Relaxed crystal structures

BaSr4Ca (P-3m1), relaxed in r2SCAN:
{"group": "P-3m1", "cell": {"a": 6.773, "c": 8.265}, "sites": [["Ba", "1a", 0, 0, 0], ["Ca", "1b", 0, 0, 0.5], ["Sr", "2d", "1/3", "2/3", 0.1674], ["Sr", "2d", "1/3", "2/3", 0.6593]]}

Rb4KBa (P4/mmm), relaxed in r2SCAN:
{"group": "P4/mmm", "cell": {"a": 4.74, "c": 22.928}, "sites": [["Ba", "1a", 0, 0, 0], ["Rb", "2h", 0.5, 0.5, 0.1617], ["Rb", "2g", 0, 0, 0.3374], ["K", "1d", 0.5, 0.5, 0.5]]}

Rb4KBa (P-3m1), no spin, relaxed in r2SCAN:
{"group": "P-3m1", "cell": {"a": 4.866, "c": 24.994}, "sites": [["Ba", "1a", 0, 0, 0], ["Rb", "2d", "1/3", "2/3", 0.1624], ["Rb", "2d", "1/3", "2/3", 0.6637], ["K", "1b", 0, 0, 0.5]]}

CsNa4Ba (F-43m), relaxed in r2SCAN:
{"group": "F-43m", "cell": {"a": 10.788}, "sites": [["Ba", "4a", 0, 0, 0], ["Cs", "4c", 0.25, 0.25, 0.25], ["Na", "16e", 0.6264, 0.6264, 0.6264]]}

BaAcC4 (C2/m), relaxed in r2SCAN:
{"group": "C2/m", "cell": {"a": 8.133, "b": 4.203, "c": 8.203, "beta": 117.61}, "sites": [["Ba", "2a", 0, 0, 0], ["Ac", "2d", 0, 0.5, 0.5], ["C", "4i", 0.8057, 0, 0.2248], ["C", "4i", 0.7131, 0, 0.3143]]}

BaAcH4 (P4/mmm), relaxed in r2SCAN:
{"group": "P4/mmm", "cell": {"a": 4.276, "c": 6.18}, "sites": [["Ba", "1a", 0, 0, 0], ["Ac", "1d", 0.5, 0.5, 0.5], ["H", "4i", 0, 0.5, 0.2727]]}

BaAcN4 (C2/m), relaxed in r2SCAN:
{"group": "C2/m", "cell": {"a": 7.801, "b": 3.968, "c": 7.522, "beta": 117.82}, "sites": [["Ba", "2a", 0, 0, 0], ["Ac", "2d", 0, 0.5, 0.5], ["N", "4i", 0.8101, 0, 0.2241], ["N", "4i", 0.7082, 0, 0.3179]]}

K4NaBa (P4mm), relaxed in revTPSS:
{"group": "P4mm", "cell": {"a": 4.529, "c": 19.375}, "sites": [["Ba", "1a", 0, 0, 0], ["Na", "1b", 0.5, 0.5, 0.1318], ["K", "1a", 0, 0, 0.2655], ["K", "1b", 0.5, 0.5, 0.4501], ["K", "1a", 0, 0, 0.635], ["K", "1b", 0.5, 0.5, 0.82]]}

RbK4Ba (P-3m1), relaxed in revTPSS:
{"group": "P-3m1", "cell": {"a": 4.688, "c": 23.651}, "sites": [["Ba", "1a", 0, 0, 0], ["K", "2d", "1/3", "2/3", 0.1614], ["K", "2d", "1/3", "2/3", 0.6724], ["Rb", "1b", 0, 0, 0.5]]}

RbK4Ba (P-3m1), relaxed in r2SCAN:
{"group": "P-3m1", "cell": {"a": 4.75, "c": 23.803}, "sites": [["Ba", "1a", 0, 0, 0], ["K", "2d", "1/3", "2/3", 0.1618], ["K", "2d", "1/3", "2/3", 0.673], ["Rb", "1b", 0, 0, 0.5]]}

CsK4Ba (P-3m1), relaxed in r2SCAN:
{"group": "P-3m1", "cell": {"a": 4.796, "c": 24.337}, "sites": [["Ba", "1a", 0, 0, 0], ["K", "2d", "1/3", "2/3", 0.1582], ["K", "2d", "1/3", "2/3", 0.6797], ["Cs", "1b", 0, 0, 0.5]]}

CsK4Ba (P-3m1), relaxed in revTPSS:
{"group": "P-3m1", "cell": {"a": 4.751, "c": 23.991}, "sites": [["Ba", "1a", 0, 0, 0], ["K", "2d", "1/3", "2/3", 0.1584], ["K", "2d", "1/3", "2/3", 0.6786], ["Cs", "1b", 0, 0, 0.5]]}
